Relaxed structures from a DFT study of an O vacancy near the interface of Al2O3 on 4H-SiC(0001)

They can include metastable forms and reference structures, such as a clean host or a free molecule. Learned potentials proposed many of the starting structures, and made any amorphous part.

A periodic cell (Al50C75H4O80Si75, charge +1, net moment 1 μB), relaxed in r2SCAN:
284
Lattice="11.0974 0 0 -0.4268 11.0892 0 0.2194 0.2714 24.2736" pbc="T T T"
C 8.165 0.792 0.14
C 10.312 3.066 0.205
C 7.309 3.745 0.208
C 4.273 4.433 0.169
C 6.47 6.659 0.244
C 0.426 8.203 0.19
C 5.568 9.629 0.178
C 0.053 0.077 0.295
C 5.165 1.514 0.315
C 1.275 5.221 0.336
C 3.417 7.505 0.274
C 8.659 8.911 0.28
C 2.584 10.469 0.302
C 2.206 2.324 0.365
C 9.447 5.975 0.416
Si 6.471 0.262 0.811
Si 8.595 2.517 0.793
Si 5.601 3.268 0.838
Si 4.728 6.183 0.769
Si 1.688 7.003 0.845
Si 6.875 8.402 0.802
Si 0.45 1.83 0.873
Si 7.721 5.447 0.903
Si 3.913 9.198 0.908
Si 0.865 9.888 0.886
Si 8.992 10.678 0.862
Si 3.484 1.068 0.987
Si 2.625 4.047 0.983
Si 10.692 4.731 1.03
Si 9.903 7.694 0.983
C 6.461 0.294 2.73
C 8.592 2.521 2.727
C 5.596 3.267 2.748
C 4.727 6.22 2.709
C 6.895 8.437 2.722
C 3.467 1.056 2.829
C 0.484 1.799 2.772
C 2.609 4.021 2.835
C 7.725 5.468 2.79
C 1.74 6.958 2.76
C 9.874 7.701 2.839
C 3.884 9.195 2.78
C 0.908 9.917 2.777
C 9.018 10.665 2.76
C 10.71 4.735 2.867
Si 1.75 0.553 3.414
Si 9.862 1.301 3.391
Si 6.884 2.028 3.365
Si 3.906 2.788 3.432
Si 8.99 4.234 3.428
Si 6.011 4.992 3.389
Si 3.038 5.754 3.407
Si 8.153 7.2 3.405
Si 5.177 7.941 3.363
Si 2.179 8.682 3.405
Si 10.294 9.435 3.418
Si 7.31 10.16 3.379
Si 4.337 10.905 3.412
Si 0.903 3.508 3.451
Si 0.052 6.472 3.45
C 1.757 0.553 5.307
C 9.863 1.302 5.294
C 6.877 2.033 5.278
C 3.899 2.777 5.321
C 0.908 3.51 5.331
C 9.003 4.248 5.319
C 6.017 4.994 5.294
C 3.04 5.741 5.304
C 0.053 6.47 5.33
C 8.155 7.207 5.302
C 5.172 7.942 5.278
C 2.184 8.683 5.301
C 10.297 9.435 5.309
C 7.308 10.16 5.282
C 4.325 10.903 5.3
Si 6.459 0.307 5.908
Si 3.47 1.044 5.926
Si 0.475 1.782 5.928
Si 8.575 2.526 5.925
Si 5.608 3.271 5.93
Si 2.619 4.014 5.935
Si 10.716 4.743 5.94
Si 7.724 5.485 5.931
Si 4.746 6.223 5.928
Si 1.76 6.962 5.937
Si 9.863 7.706 5.928
Si 6.876 8.438 5.912
Si 3.893 9.177 5.917
Si 0.91 9.915 5.931
Si 9.012 10.663 5.915
C 6.456 0.305 7.794
C 3.474 1.044 7.815
C 0.479 1.779 7.811
C 8.573 2.533 7.819
C 5.611 3.275 7.831
C 2.618 4.011 7.823
C 10.717 4.744 7.826
C 7.732 5.493 7.828
C 4.747 6.217 7.83
C 1.758 6.954 7.822
C 9.863 7.709 7.815
C 6.873 8.438 7.806
C 3.889 9.178 7.815
C 0.916 9.907 7.823
C 9.014 10.664 7.807
Si 8.154 0.803 8.43
Si 5.188 1.541 8.438
Si 2.195 2.28 8.423
Si 10.288 3.012 8.426
Si 3.463 7.451 8.444
Si 0.476 8.179 8.45
Si 8.578 8.94 8.432
Si 5.598 9.673 8.426
Si 10.733 11.135 8.43
Si 7.312 3.783 8.481
Si 4.321 4.49 8.472
Si 1.329 5.232 8.455
Si 9.44 5.989 8.456
Si 6.451 6.717 8.458
Si 2.616 10.416 8.469
C 8.15 0.807 10.324
C 5.204 1.546 10.313
C 2.201 2.28 10.304
C 10.286 3.003 10.313
C 9.452 6.005 10.346
C 3.451 7.445 10.332
C 0.479 8.163 10.347
C 8.57 8.952 10.329
C 5.591 9.671 10.322
C 10.745 11.119 10.328
C 7.326 3.812 10.418
C 4.312 4.473 10.409
C 1.322 5.22 10.363
C 6.447 6.725 10.371
C 2.62 10.426 10.399
Si 0.501 1.774 10.838
Si 6.447 0.305 10.942
Si 8.582 2.522 10.917
Si 10.696 4.736 10.947
Si 6.863 8.455 10.924
Si 3.887 9.161 10.942
Si 9.015 10.682 10.916
Si 3.505 1.093 10.99
Si 5.63 3.246 10.994
Si 2.578 3.98 10.956
Si 4.732 6.222 10.96
Si 1.76 6.933 10.967
Si 9.857 7.732 10.963
Si 0.918 9.871 10.97
Si 7.771 5.57 11.056
H 0.57 1.79 12.342
H 4.666 6.213 12.466
O 9.119 10.776 12.546
O 6.425 0.185 12.597
O 3.573 1.361 12.57
O 8.567 2.456 12.594
O 5.668 3.118 12.649
O 10.631 4.612 12.559
O 1.893 6.9 12.635
O 9.695 7.942 12.612
O 6.788 8.492 12.634
O 3.997 9.09 12.59
O 0.86 9.605 12.603
O 2.47 3.959 12.666
O 7.93 5.87 12.669
Al 5.527 9.697 13.267
Al 8.131 7.516 13.572
Al 9.727 1.124 13.714
Al 4.045 2.651 13.709
Al 10.218 9.473 13.693
Al 6.975 2.334 13.819
Al 9.412 4.085 13.754
Al 1.89 8.51 13.776
Al 1.115 3.211 13.909
Al 2.679 5.583 13.87
O 10.533 2.699 14.203
O 10.657 11.175 14.311
O 2.19 1.968 14.637
O 7.774 3.81 14.569
O 3.967 4.387 14.634
O 8.67 9.031 14.592
O 2.539 10.076 14.642
O 8.177 1.105 14.656
O 5.395 1.934 14.737
O 1.313 4.788 14.752
O 2.893 7.183 14.77
O 0.324 8.533 14.785
Al 1.651 0.251 14.887
O 9.719 5.294 15.096
O 7.604 6.935 15.215
Al 7.823 5.221 15.662
Al 0.165 5.438 15.894
Al 3.73 9.576 15.942
Al 8.141 8.557 16.219
Al 4.445 4.409 16.346
Al 8.319 0.938 16.376
Al 5.258 1.473 16.4
Al 2.833 7.155 16.533
Al 0.325 8.522 16.581
O 0.554 10.813 16.589
O 6.195 4.632 16.71
O 9.867 1.827 16.823
O 0.976 6.785 16.754
O 4.469 8 16.839
O 2.232 8.901 16.844
O 4.025 11.066 16.817
O 6.903 1.886 17.011
O 7.581 10.344 16.99
O 4.211 2.771 17.09
O 9.685 8.488 17.146
O 3.216 5.486 17.195
O 8.601 4.898 17.34
O 0.281 4.461 17.448
Al 0.135 0.954 17.715
O 7.255 7.571 17.664
Al 9.94 3.44 17.804
Al 7.113 3.5 17.868
Al 1.784 10.382 17.873
Al 5.578 7.808 18.211
O 1.966 1.085 18.261
Al 1.796 5.15 18.297
Al 8.537 6.504 18.331
Al 3.353 2.155 18.491
O 0.549 9.091 18.632
O 8.562 2.94 18.82
Al 7.135 10.293 18.75
O 9.71 11.084 18.776
O 5.557 9.488 18.881
O 10.897 2.361 19.032
Al 9.861 9.101 19.021
O 2.398 3.563 19.118
O 2.741 9.957 19.25
O 9.811 7.191 19.345
O 4.661 1.217 19.398
O 6.075 3.613 19.394
O 7.397 0.775 19.611
Al 9.166 1.419 19.575
O 1.651 6.387 19.607
O 5.286 6.548 19.552
Al 4.318 10.507 19.61
O 8.143 9.218 19.669
O 8.005 5.628 19.761
Al 1.746 8.43 19.838
Al 6.367 5.226 20.045
Al 1.118 2.788 20.09
Al 5.965 2.094 20.4
O 3.271 8.104 20.664
Al 9.421 6.307 20.896
O 1.594 1.316 21.016
O 10.172 9.646 20.989
O 0.658 4.128 21.126
Al 4.377 6.939 21.142
O 9.695 1.186 21.291
Al 1.5 5.785 21.368
O 4.482 10.329 21.388
O 1.335 9.246 21.496
Al 8.486 9.176 21.46
Al 10.801 11.288 21.493
O 4.449 2.55 21.582
O 3.412 5.459 21.592
O -0.042 6.885 21.666
O 7.235 2.362 21.775
O 6.419 5.185 21.848
O 8.298 7.388 21.755
O 5.729 7.917 21.869
O 9.257 4.705 21.967
O 7.264 10.393 21.984
Al 3.041 1.427 22.127
Al 3.001 9.358 22.051
Al 8.272 0.965 22.417
Al 7.666 3.978 22.513
Al -0.016 8.552 22.508
Al 5.732 9.646 22.479
Al 3.952 4.059 22.608
Al 6.878 6.82 22.605
Al 10.839 4.168 22.7
O 0.44 0.33 23.148
O 3.508 8.033 23.11
O 9.346 9.168 23.143
O 2.803 10.962 23.058
O 2.62 2.808 23.16
O 1.202 5.241 23.174
H 5.367 1.775 23.493
H 9.714 6.292 23.601

A periodic cell (Al50C75H4O80Si75), relaxed in r2SCAN:
284
Lattice="11.0974 0 0 -0.4268 11.0892 0 0.2194 0.2714 24.2736" pbc="T T T"
C 8.172 0.784 0.117
C 10.317 3.064 0.213
C 7.307 3.734 0.216
C 4.275 4.426 0.174
C 6.477 6.646 0.225
C 0.429 8.198 0.195
C 8.668 8.903 0.241
C 5.575 9.619 0.174
C 0.051 0.074 0.289
C 5.166 1.504 0.314
C 3.415 7.498 0.276
C 2.582 10.462 0.294
C 2.209 2.321 0.367
C 1.281 5.221 0.366
C 9.449 5.967 0.423
Si 6.477 0.254 0.798
Si 8.597 2.506 0.789
Si 5.599 3.258 0.84
Si 4.73 6.176 0.76
Si 6.883 8.39 0.784
Si 8.991 10.667 0.848
Si 0.451 1.824 0.873
Si 7.72 5.437 0.902
Si 1.689 7.002 0.861
Si 3.914 9.192 0.899
Si 0.864 9.882 0.884
Si 3.482 1.059 0.984
Si 2.628 4.041 0.992
Si 10.693 4.725 1.044
Si 9.903 7.689 0.974
C 6.455 0.281 2.722
C 8.585 2.505 2.725
C 5.588 3.253 2.749
C 4.72 6.209 2.704
C 6.891 8.423 2.71
C 3.458 1.043 2.828
C 0.477 1.786 2.773
C 2.602 4.008 2.842
C 7.717 5.455 2.789
C 1.731 6.95 2.771
C 9.865 7.691 2.834
C 3.876 9.185 2.775
C 0.898 9.908 2.776
C 9.008 10.65 2.751
C 10.701 4.723 2.878
Si 1.74 0.541 3.415
Si 9.853 1.285 3.39
Si 6.876 2.012 3.364
Si 3.897 2.774 3.433
Si 8.98 4.217 3.431
Si 6.002 4.979 3.387
Si 3.029 5.742 3.411
Si 8.144 7.188 3.403
Si 5.17 7.929 3.355
Si 2.17 8.672 3.407
Si 10.281 9.423 3.414
Si 7.3 10.146 3.373
Si 4.329 10.893 3.409
Si 0.894 3.494 3.457
Si 0.041 6.461 3.456
C 1.739 0.536 5.306
C 9.849 1.282 5.295
C 6.862 2.012 5.276
C 3.882 2.76 5.318
C 0.891 3.492 5.335
C 8.986 4.226 5.321
C 6 4.977 5.289
C 3.022 5.724 5.308
C 0.034 6.453 5.335
C 8.138 7.19 5.299
C 5.157 7.927 5.269
C 2.167 8.666 5.302
C 10.276 9.419 5.304
C 7.29 10.143 5.277
C 4.307 10.887 5.298
Si 6.44 0.286 5.912
Si 3.45 1.029 5.925
Si 0.459 1.765 5.936
Si 8.559 2.503 5.93
Si 5.592 3.251 5.923
Si 2.6 3.994 5.941
Si 10.698 4.724 5.949
Si 7.708 5.465 5.929
Si 4.73 6.208 5.925
Si 1.741 6.945 5.945
Si 9.844 7.691 5.929
Si 6.858 8.421 5.915
Si 3.877 9.158 5.916
Si 0.887 9.896 5.929
Si 8.99 10.644 5.918
C 6.425 0.279 7.801
C 3.443 1.027 7.81
C 0.458 1.761 7.821
C 8.548 2.502 7.824
C 5.589 3.251 7.814
C 2.596 3.986 7.829
C 10.694 4.721 7.835
C 7.711 5.467 7.817
C 4.724 6.202 7.816
C 1.732 6.931 7.833
C 9.838 7.689 7.81
C 6.849 8.418 7.806
C 3.864 9.153 7.81
C 0.883 9.883 7.815
C 8.983 10.641 7.808
Si 8.118 0.772 8.445
Si 5.156 1.522 8.431
Si 2.17 2.26 8.45
Si 10.26 2.986 8.443
Si 8.553 8.914 8.444
Si 5.569 9.643 8.448
Si 2.585 10.392 8.443
Si 10.701 11.116 8.431
Si 7.285 3.756 8.472
Si 4.307 4.473 8.457
Si 1.308 5.204 8.47
Si 9.414 5.973 8.456
Si 6.431 6.692 8.455
Si 3.439 7.427 8.451
Si 0.444 8.157 8.459
C 8.092 0.763 10.348
C 5.152 1.525 10.305
C 10.244 2.97 10.325
C 9.421 5.99 10.336
C 6.429 6.687 10.342
C 3.42 7.414 10.345
C 8.538 8.921 10.332
C 5.545 9.629 10.348
C 2.576 10.398 10.344
C 10.701 11.1 10.313
C 2.174 2.26 10.361
C 7.287 3.772 10.398
C 4.305 4.46 10.36
C 1.301 5.181 10.379
C 0.441 8.14 10.364
Si 3.461 1.037 10.944
Si 0.45 1.744 10.9
Si 8.531 2.486 10.919
Si 3.835 9.133 10.941
Si 0.876 9.863 10.948
Si 8.976 10.642 10.907
Si 6.374 0.259 10.971
Si 5.588 3.23 10.984
Si 2.601 3.979 10.978
Si 10.659 4.711 10.951
Si 7.741 5.521 11.032
Si 4.728 6.197 10.953
Si 1.72 6.897 10.977
Si 9.813 7.712 10.998
Si 6.825 8.409 10.984
H 0.472 1.692 12.375
H 4.694 6.185 12.447
O 10.53 4.673 12.533
O 9.092 10.726 12.545
O 6.155 0.248 12.607
O 3.599 1.095 12.617
O 8.446 2.424 12.585
O 1.805 6.859 12.638
O 6.836 8.301 12.594
O 3.685 9.208 12.589
O 0.841 9.664 12.594
O 5.569 3.107 12.65
O 2.747 3.984 12.657
O 7.918 5.718 12.664
O 9.652 7.927 12.684
Al 4.189 10.79 13.441
Al 8.024 7.388 13.503
Al 9.588 1.075 13.734
Al 3.889 2.765 13.673
Al 9.359 4.074 13.691
Al 1.986 8.471 13.672
Al 10.177 9.494 13.677
Al 6.884 2.296 13.825
Al 2.596 5.413 13.938
O 10.354 2.627 14.143
O 10.543 11.163 14.382
O 7.963 0.912 14.543
O 7.75 3.741 14.616
O 8.389 9.197 14.644
O 2.733 10.205 14.565
O 2.126 1.827 14.723
O 5.153 1.787 14.656
O 3.956 4.351 14.749
O 2.908 7.088 14.712
O 0.412 8.719 14.768
Al 1.168 11.188 14.846
Al 0.741 2.876 15.032
O 1.284 4.607 14.961
O 9.79 5.199 15.065
Al 6.98 10.414 15.086
O 7.75 6.853 15.217
Al 7.971 5.132 15.748
Al 0.16 5.534 15.993
Al 4.023 9.581 15.969
Al 8.154 8.349 16.283
Al 5.013 1.409 16.368
Al 4.499 4.419 16.428
Al 2.893 7.183 16.478
O 11.052 2.417 16.609
O 1.028 6.916 16.642
Al 0.434 8.646 16.608
O 0.699 10.782 16.576
O 6.305 4.491 16.771
O 4.596 7.953 16.829
O 2.397 8.922 16.759
O 7.296 9.93 16.818
O 3.697 11.083 16.94
O 6.537 1.551 17.092
O 4.117 2.802 17.124
O 9.74 8.495 17.085
O 8.943 5.072 17.32
O 3.296 5.55 17.264
Al 0.346 1.022 17.637
O 0.398 4.734 17.654
O 7.326 7.396 17.718
Al 2.097 10.501 17.727
Al 6.968 3.071 17.761
Al 10.14 3.571 17.761
Al 5.674 7.793 18.228
O 2.02 1.122 18.328
O 8.64 2.737 18.256
Al 1.935 5.2 18.419
Al 8.673 6.453 18.382
O 9.728 11.205 18.51
Al 3.39 2.186 18.596
O 0.599 9.065 18.554
Al 7.096 10.398 18.558
Al 9.907 9.145 18.92
O 5.57 9.495 18.892
O 10.837 2.48 19.142
O 2.458 3.598 19.231
O 2.744 9.988 19.265
Al 9.218 1.438 19.407
O 6.189 3.519 19.393
O 9.822 7.286 19.408
O 4.66 1.196 19.485
O 8.179 9.374 19.528
O 7.426 0.833 19.584
O 5.38 6.498 19.551
O 1.713 6.457 19.68
Al 4.334 10.476 19.668
O 8.161 5.513 19.788
Al 1.789 8.469 19.795
Al 6.491 5.159 19.985
Al 1.11 2.842 20.133
Al 6.016 2.044 20.419
O 3.361 8.151 20.623
Al 9.451 6.328 20.923
O 10.198 9.72 20.917
O 1.59 1.356 21.041
Al 4.417 6.921 21.083
O 9.683 1.192 21.198
O 0.675 4.187 21.165
Al 8.503 9.218 21.334
Al 1.515 5.831 21.419
O 4.504 10.343 21.438
Al 11.214 0.256 21.476
O 1.358 9.177 21.488
O 4.469 2.566 21.607
O 3.431 5.479 21.605
O -0.055 6.879 21.722
O 8.269 7.433 21.675
O 7.255 2.361 21.794
O 6.464 5.176 21.811
O 5.721 7.91 21.877
O 9.266 4.723 22.026
Al 3.019 9.341 22.048
O 7.28 10.388 21.952
Al 3.059 1.438 22.123
Al 8.302 0.96 22.369
Al 7.676 3.978 22.525
Al -0.008 8.561 22.509
Al 5.765 9.634 22.479
Al 3.961 4.067 22.608
Al 6.894 6.819 22.572
Al 10.851 4.197 22.724
O 0.388 0.325 23.139
O 3.482 8.023 23.12
O 9.36 9.153 23.096
O 2.77 10.961 23.05
O 2.623 2.812 23.166
O 1.224 5.253 23.208
H 5.365 1.772 23.493
H 9.719 6.282 23.609

A periodic cell (Al50C75H4O80Si75, charge +2), relaxed in HSE06:
284
Lattice="11.0974 0 0 -0.4268 11.0892 0 0.2194 0.2714 24.2736" pbc="T T T"
C 8.171 0.807 0.162
C 7.318 3.764 0.233
C 4.29 4.465 0.21
C 3.406 7.536 0.225
C 5.57 9.655 0.19
C 0.046 0.138 0.321
C 5.178 1.552 0.345
C 10.296 3.08 0.268
C 1.254 5.222 0.333
C 6.467 6.686 0.271
C 0.424 8.219 0.257
C 8.672 8.935 0.304
C 2.615 10.518 0.305
C 2.219 2.354 0.372
C 9.45 6.002 0.43
Si 6.479 0.29 0.83
Si 8.593 2.527 0.834
Si 4.726 6.221 0.784
Si 1.688 7.014 0.847
Si 6.884 8.433 0.818
Si 0.461 1.862 0.921
Si 5.614 3.297 0.879
Si 7.726 5.474 0.923
Si 3.913 9.229 0.91
Si 0.876 9.937 0.872
Si 9.002 10.707 0.902
Si 3.496 1.105 1.016
Si 2.626 4.073 0.997
Si 9.902 7.716 1.026
Si 10.681 4.752 1.057
C 6.471 0.324 2.744
C 4.733 6.263 2.715
C 6.908 8.472 2.733
C 0.5 1.847 2.805
C 8.598 2.55 2.753
C 5.611 3.304 2.774
C 2.618 4.063 2.846
C 7.737 5.504 2.805
C 1.754 6.989 2.76
C 3.893 9.224 2.78
C 0.918 9.964 2.77
C 9.026 10.698 2.788
C 3.48 1.098 2.851
C 10.717 4.774 2.889
C 9.883 7.734 2.869
Si 1.763 0.594 3.425
Si 9.875 1.337 3.41
Si 6.894 2.057 3.385
Si 3.917 2.83 3.442
Si 8.999 4.267 3.447
Si 6.024 5.034 3.399
Si 3.05 5.795 3.418
Si 8.163 7.237 3.428
Si 5.192 7.98 3.371
Si 2.188 8.72 3.4
Si 10.308 9.473 3.428
Si 7.32 10.193 3.397
Si 4.348 10.939 3.417
Si 0.915 3.553 3.468
Si 0.067 6.508 3.465
C 1.774 0.595 5.309
C 9.881 1.342 5.305
C 6.893 2.066 5.29
C 3.916 2.825 5.321
C 0.928 3.558 5.34
C 9.02 4.285 5.333
C 6.038 5.04 5.299
C 3.062 5.79 5.312
C 0.077 6.515 5.342
C 8.175 7.249 5.322
C 5.197 7.986 5.279
C 2.205 8.728 5.297
C 10.315 9.477 5.315
C 7.324 10.196 5.294
C 4.343 10.943 5.302
Si 6.477 0.339 5.918
Si 3.489 1.091 5.911
Si 0.494 1.828 5.921
Si 8.591 2.561 5.931
Si 5.628 3.314 5.92
Si 2.639 4.063 5.93
Si 10.737 4.788 5.942
Si 7.747 5.528 5.941
Si 4.772 6.273 5.931
Si 1.784 7.013 5.943
Si 9.888 7.751 5.94
Si 6.896 8.479 5.935
Si 3.921 9.217 5.914
Si 0.927 9.957 5.922
Si 9.026 10.703 5.919
C 6.478 0.34 7.807
C 3.497 1.098 7.793
C 0.502 1.833 7.801
C 8.591 2.567 7.824
C 5.638 3.322 7.809
C 2.645 4.068 7.815
C 10.747 4.794 7.825
C 7.769 5.535 7.834
C 4.785 6.275 7.828
C 1.793 7.016 7.832
C 9.899 7.757 7.832
C 6.903 8.482 7.832
C 3.929 9.224 7.81
C 0.937 9.959 7.807
C 9.03 10.707 7.805
Si 0.075 0.099 8.399
Si 8.171 0.835 8.444
Si 5.216 1.591 8.405
Si 2.219 2.337 8.393
Si 10.304 3.062 8.405
Si 4.359 4.549 8.437
Si 1.36 5.295 8.44
Si 3.506 7.507 8.45
Si 2.648 10.458 8.412
Si 7.333 3.825 8.465
Si 9.479 6.035 8.46
Si 6.496 6.756 8.479
Si 0.512 8.243 8.461
Si 8.61 8.986 8.45
Si 5.631 9.71 8.471
C 5.221 1.599 10.274
C 2.223 2.35 10.294
C 10.295 3.057 10.286
C 4.358 4.543 10.342
C 1.367 5.299 10.345
C 3.515 7.511 10.346
C 8.62 8.998 10.333
C 2.658 10.474 10.303
C 10.751 11.192 10.279
C 8.157 0.831 10.356
C 7.338 3.84 10.389
C 9.519 6.047 10.359
C 6.518 6.743 10.387
C 0.537 8.256 10.383
C 5.636 9.702 10.397
Si 3.519 1.119 10.824
Si 0.501 1.833 10.779
Si 8.584 2.558 10.885
Si 5.626 3.305 10.95
Si 2.646 4.077 10.882
Si 10.764 4.768 10.919
Si 0.954 10.004 10.904
Si 9.045 10.716 10.928
Si 6.441 0.346 10.983
Si 7.842 5.562 11.046
Si 4.797 6.271 10.95
Si 1.823 7.015 10.972
Si 9.909 7.794 10.966
Si 6.936 8.466 11.03
Si 3.921 9.23 10.962
H 0.527 1.824 12.291
O 3.581 1.168 12.493
O 10.791 4.498 12.543
H 4.717 6.226 12.452
O 6.218 0.434 12.639
O 8.499 2.527 12.554
O 5.536 3.168 12.607
O 2.62 4.085 12.576
O 1.994 7.011 12.628
O 9.818 7.978 12.613
O 7.035 8.305 12.627
O 3.798 9.354 12.625
O 0.955 10.074 12.571
O 9.195 10.818 12.569
O 8.178 5.639 12.684
Al 4.16 11.046 13.427
Al 3.853 2.852 13.61
Al 9.219 4.153 13.621
Al 8.257 7.495 13.594
Al 6.893 2.251 13.686
Al 0.878 3.435 13.671
Al 10.283 9.544 13.676
Al 9.721 1.161 13.78
Al 2.226 8.657 13.778
Al 1.743 0.402 13.934
Al 2.711 5.666 13.853
O 2.101 2.164 14.175
O 10.4 2.769 14.188
O 11.136 0.174 14.385
O 2.71 10.486 14.441
O 5.15 1.715 14.542
O 7.621 3.761 14.544
O 8.114 1.067 14.604
O 3.944 4.402 14.65
O 0.538 8.668 14.58
O 1.291 4.878 14.651
O 8.921 8.92 14.72
O 3.021 7.216 14.77
O 9.647 5.279 15.019
O 7.584 6.907 15.191
Al 7.749 5.173 15.635
Al 0.098 5.398 15.82
Al 8.099 8.448 16.234
Al 8.238 0.853 16.325
Al 5.301 1.437 16.282
Al 0.151 8.503 16.306
Al 4.374 4.335 16.362
Al 2.728 7.121 16.502
O 4.654 10.856 16.479
O 0.863 6.817 16.586
O 6.103 4.589 16.735
O 2.166 8.903 16.733
O 9.801 1.681 16.795
O 6.899 1.926 16.923
O 4.121 2.601 16.998
O 0.006 10.203 16.954
O 7.628 10.237 16.951
O 3.084 5.372 17.137
Al 3.847 9.502 17.081
O 4.337 7.805 17.204
O 8.564 4.828 17.296
O 9.593 8.033 17.252
O 0.241 4.365 17.357
Al 11.031 0.675 17.678
Al 9.928 3.293 17.745
O 7.191 7.484 17.652
Al 7.123 3.522 17.859
Al 1.496 10.08 17.983
O 1.824 0.823 18.052
Al 1.781 4.849 18.242
Al 8.644 6.559 18.216
Al 3.238 1.9 18.381
Al 5.624 7.704 18.395
O 3.138 10.056 18.644
Al 7.302 10.233 18.75
O 8.556 2.895 18.818
O 9.433 10.956 18.824
O 5.651 9.459 18.868
O 10.86 2.2 19.005
O 2.321 3.305 19.044
O 0.612 8.923 19.042
Al 9.875 8.989 19.187
O 4.626 1.229 19.413
O 6.066 3.607 19.393
O 9.89 6.988 19.511
O 7.337 0.713 19.617
Al 9.119 1.379 19.631
O 7.832 5.683 19.625
O 1.634 5.976 19.608
Al 4.471 10.556 19.605
O 5.15 6.564 19.723
O 8.117 9.002 19.718
Al 1.046 2.639 20.105
Al 6.235 5.219 20.072
Al 1.294 7.686 20.052
Al 5.962 2.109 20.395
O 2.913 8.166 20.662
Al 9.079 6.112 20.817
O 1.692 1.255 21.008
O 10.133 9.532 21.017
O 0.66 3.961 21.2
O 9.743 1.089 21.286
Al 4.172 7.102 21.272
O 4.427 10.257 21.344
Al 1.575 5.553 21.47
Al 8.473 9.1 21.522
O 4.505 2.589 21.614
O 0.537 7.127 21.59
Al -0.116 11.119 21.613
O 3.409 5.474 21.689
O 7.276 2.323 21.767
O 8.289 7.298 21.841
O 9.249 4.658 21.93
O 6.436 5.14 21.867
O 5.678 7.923 21.901
O 1.178 9.783 21.887
O 7.263 10.348 21.999
Al 3.097 1.489 22.145
Al 2.877 9.469 22.052
Al 8.346 0.919 22.432
Al 7.646 3.921 22.547
Al 5.702 9.657 22.498
Al 6.801 6.791 22.642
Al 0.042 8.587 22.62
Al 10.807 4.048 22.74
Al 4.034 4.069 22.667
O 3.458 8.079 23.053
O 2.962 11.076 23.111
O 0.254 0.663 23.205
O 2.662 2.85 23.189
O 1.109 5.198 23.206
O 9.366 9.16 23.185
H 5.385 1.814 23.526
H 9.71 6.309 23.613
